Relaxed point defects in Nb43Ge23Hf6 (Pm)

Each is one defect in a periodic cell, named by the atoms that it adds and removes. Nearby atoms may have rearranged, and its site needn't be the most stable one. Unless it was free, the lattice is the bulk crystal's, which may come from another functional.

One Nb vacancy (Ge23Hf6Nb42), relaxed in r2SCAN:
71
Lattice="0 -10.6767 0 -10.9599 0 0.0209 -8.6733 0 -10.7286" pbc="T T T"
Nb -9.852 -8.93 -10.005
Ge -11.954 -7.13 -10.043
Nb -9.832 -5.365 -10.011
Ge -11.954 -3.601 -10.043
Nb -9.852 -1.801 -10.005
Ge -11.977 -0.027 -10.043
Nb -14.925 -7.144 -9.449
Nb -14.926 -3.587 -9.449
Nb -14.911 -0.027 -9.447
Nb -17.482 -8.922 -9.04
Nb -17.493 -5.365 -9.023
Nb -17.482 -1.808 -9.04
Ge -8.392 -7.15 -8.585
Ge -8.392 -3.581 -8.584
Ge -8.384 -0.027 -8.592
Nb -12.836 -8.917 -8.34
Nb -12.848 -5.365 -8.332
Nb -12.836 -1.813 -8.34
Nb -10.865 -7.144 -7.561
Nb -10.864 -3.586 -7.561
Nb -10.858 -0.027 -7.571
Ge -15.276 -8.924 -7.34
Ge -15.285 -5.365 -7.316
Ge -15.276 -1.806 -7.34
Nb -6.165 -7.156 -6.885
Nb -6.165 -3.574 -6.885
Nb -6.155 -0.027 -6.908
Hf -8.771 -8.93 -6.422
Hf -8.769 -5.365 -6.416
Hf -8.771 -1.8 -6.422
Nb -13.808 -7.156 -5.89
Nb -13.807 -3.575 -5.89
Nb -13.781 -0.027 -5.944
Ge -11.675 -8.923 -5.806
Ge -11.669 -5.365 -5.813
Ge -11.675 -1.807 -5.806
Nb -5.513 -8.921 -4.668
Ge -7.642 -7.153 -4.681
Ge -7.642 -3.578 -4.681
Nb -5.514 -1.809 -4.669
Ge -7.595 -0.027 -4.696
Nb -5.525 -5.365 -4.619
Nb -10.583 -7.153 -4.076
Nb -10.583 -3.578 -4.076
Nb -10.59 -0.027 -4.09
Nb -13.256 -9.006 -3.661
Nb -13.183 -5.365 -3.654
Nb -13.256 -1.724 -3.661
Ge -4.081 -7.178 -3.213
Ge -4.081 -3.552 -3.214
Nb -8.487 -8.956 -2.971
Nb -8.521 -5.365 -2.979
Nb -8.488 -1.774 -2.971
Nb -6.381 -0.027 -2.258
Nb -6.531 -7.141 -2.21
Nb -6.531 -3.589 -2.21
Ge -10.968 -8.94 -1.99
Ge -10.959 -5.365 -1.96
Ge -10.968 -1.79 -1.99
Nb -1.842 -7.158 -1.55
Nb -1.842 -3.573 -1.55
Nb -1.876 -0.027 -1.546
Hf -4.433 -5.365 -1.067
Hf -4.414 -8.899 -1.029
Hf -4.414 -1.831 -1.029
Nb -9.454 -7.159 -0.56
Nb -9.454 -3.571 -0.559
Nb -9.439 -0.027 -0.56
Ge -7.289 -8.953 -0.49
Ge -7.329 -5.365 -0.467
Ge -7.289 -1.778 -0.49
